Relaxed surfaces of Mn3Pd7 (Cmmm)

Miller indices refer to the conventional cell with roughly a = 19.7 Å, b = 4.0 Å, c = 3.8 Å. A slab's termination, or an adsorbate's site, needn't be the most stable one. Unless it was free, the lattice is the bulk crystal's, which may come from another functional.

A (511) slab with H added as an adsorbate (1 H, 12 Mn and 28 Pd atoms, net moment 18.9 μB), relaxed in RPBE with the first 20 atoms held:
41
Lattice="5.5745 0 0 -1.5336 12.175 0 0 0 21.1937" pbc="T T F"
Pd 5.304 1.408 5.917
Pd 1.183 3.922 5.907
Pd 3.963 3.925 5.906
Pd 2.58 6.365 5.899
Pd 1.156 8.83 5.923
Pd 3.949 8.817 5.914
Pd -0.276 11.256 5.938
Mn 2.556 1.544 6.032
Mn -0.216 6.381 6.017
Mn 2.515 11.181 5.992
Mn 2.618 4.781 8.134
Mn -0.227 9.607 8.142
Pd 1.229 2.341 8.211
Pd 4.022 2.347 8.209
Pd -0.17 4.774 8.208
Pd 1.212 7.209 8.199
Pd 3.996 7.229 8.219
Pd 2.57 9.667 8.242
Pd 1.135 12.042 8.198
Mn 3.934 12.14 8.215
Pd 4.092 0.741 10.473
Pd 1.295 0.757 10.494
Mn -0.113 3.192 10.547
Pd 2.675 3.206 10.481
Pd 1.279 5.64 10.475
Pd 4.062 5.629 10.481
Mn 2.612 8.009 10.482
Pd -0.163 8.114 10.503
Pd 3.969 10.472 10.458
Mn 1.191 10.544 10.553
Mn 2.721 1.61 12.672
Mn -0.04 6.419 12.659
Mn 4.031 8.977 12.732
Pd -0.071 1.619 12.789
Pd 1.328 4.045 12.771
Pd 4.124 4.051 12.773
Pd 2.788 6.552 12.822
Pd 1.244 8.887 12.811
Pd -0.186 11.31 12.764
Pd 2.583 11.357 12.784
H 2.517 8.03 13.767

A (511) slab with H added as an adsorbate (1 H, 12 Mn and 28 Pd atoms, net moment 19.2 μB), relaxed in RPBE with the first 20 atoms held:
41
Lattice="5.5745 0 0 -1.5336 12.175 0 0 0 21.1937" pbc="T T F"
Pd 5.304 1.408 5.917
Pd 1.183 3.922 5.907
Pd 3.963 3.925 5.906
Pd 2.58 6.365 5.899
Pd 1.156 8.83 5.923
Pd 3.949 8.817 5.914
Pd -0.276 11.256 5.938
Mn 2.556 1.544 6.032
Mn -0.216 6.381 6.017
Mn 2.515 11.181 5.992
Mn 2.618 4.781 8.134
Mn -0.227 9.607 8.142
Pd 1.229 2.341 8.211
Pd 4.022 2.347 8.209
Pd -0.17 4.774 8.208
Pd 1.212 7.209 8.199
Pd 3.996 7.229 8.219
Pd 2.57 9.667 8.242
Pd 1.135 12.042 8.198
Mn 3.934 12.14 8.215
Pd 4.092 0.734 10.471
Pd 1.297 0.753 10.494
Mn -0.11 3.183 10.547
Pd 2.685 3.202 10.484
Pd 1.285 5.628 10.469
Pd 4.074 5.633 10.496
Mn 2.609 8.009 10.484
Pd -0.159 8.102 10.499
Mn 1.19 10.541 10.545
Pd 3.971 10.465 10.454
Mn 2.719 1.59 12.673
Mn -0.04 6.402 12.665
Mn 4.018 8.961 12.713
Pd -0.081 1.598 12.788
Pd 1.327 4.011 12.775
Pd 4.131 4.032 12.78
Pd 2.764 6.516 12.787
Pd 1.224 8.885 12.835
Pd -0.189 11.297 12.763
Pd 2.583 11.323 12.772
H 1.487 7.336 13.692

A (511) slab with H added as an adsorbate (1 H, 12 Mn and 28 Pd atoms, net moment 19.1 μB), relaxed in RPBE with the first 20 atoms held:
41
Lattice="5.5745 0 0 -1.5336 12.175 0 0 0 21.1937" pbc="T T F"
Pd 5.304 1.408 5.917
Pd 1.183 3.922 5.907
Pd 3.963 3.925 5.906
Pd 2.58 6.365 5.899
Pd 1.156 8.83 5.923
Pd 3.949 8.817 5.914
Pd -0.276 11.256 5.938
Mn 2.556 1.544 6.032
Mn -0.216 6.381 6.017
Mn 2.515 11.181 5.992
Mn 2.618 4.781 8.134
Mn -0.227 9.607 8.142
Pd 1.229 2.341 8.211
Pd 4.022 2.347 8.209
Pd -0.17 4.774 8.208
Pd 1.212 7.209 8.199
Pd 3.996 7.229 8.219
Pd 2.57 9.667 8.242
Pd 1.135 12.042 8.198
Mn 3.934 12.14 8.215
Pd 4.089 0.74 10.477
Pd 1.292 0.759 10.495
Mn -0.123 3.19 10.546
Pd 2.66 3.21 10.481
Pd 4.053 5.62 10.467
Pd 1.272 5.661 10.51
Mn 2.617 8.014 10.47
Pd -0.164 8.102 10.477
Mn 1.188 10.549 10.546
Pd 3.971 10.471 10.464
Mn 2.718 1.604 12.675
Mn -0.079 6.422 12.669
Pd 1.255 8.888 12.717
Mn 4.044 8.967 12.708
Pd -0.076 1.605 12.793
Pd 1.295 4.037 12.776
Pd 4.1 4.018 12.774
Pd 2.748 6.523 12.801
Pd -0.175 11.316 12.777
Pd 2.595 11.333 12.791
H 4.017 7.267 13.7

A (511) slab (12 Mn and 28 Pd atoms, net moment 19.1 μB), relaxed in RPBE with the first 20 atoms held:
40
Lattice="5.5745 0 0 -1.5336 12.175 0 0 0 21.1937" pbc="T T F"
Pd 5.304 1.408 5.917
Pd 1.183 3.922 5.907
Pd 3.963 3.925 5.906
Pd 2.58 6.365 5.899
Pd 1.156 8.83 5.923
Pd 3.949 8.817 5.914
Pd -0.276 11.256 5.938
Mn 2.556 1.544 6.032
Mn -0.216 6.381 6.017
Mn 2.515 11.181 5.992
Mn 2.618 4.781 8.134
Mn -0.227 9.607 8.142
Pd 1.229 2.341 8.211
Pd 4.022 2.347 8.209
Pd -0.17 4.774 8.208
Pd 1.212 7.209 8.199
Pd 3.996 7.229 8.219
Pd 2.57 9.667 8.242
Pd 1.135 12.042 8.198
Mn 3.934 12.14 8.215
Pd 4.092 0.74 10.477
Pd 1.295 0.758 10.499
Pd 2.675 3.2 10.486
Pd 1.277 5.635 10.469
Pd 4.063 5.623 10.472
Mn 2.614 8.011 10.477
Pd -0.161 8.1 10.488
Mn 1.192 10.545 10.547
Pd 3.975 10.477 10.451
Mn -0.115 3.19 10.55
Mn 2.723 1.607 12.675
Mn -0.049 6.419 12.652
Pd 1.246 8.885 12.742
Mn 4.037 8.964 12.703
Pd -0.076 1.617 12.793
Pd 1.32 4.05 12.779
Pd 4.12 4.049 12.783
Pd 2.776 6.557 12.762
Pd -0.177 11.316 12.776
Pd 2.599 11.328 12.783
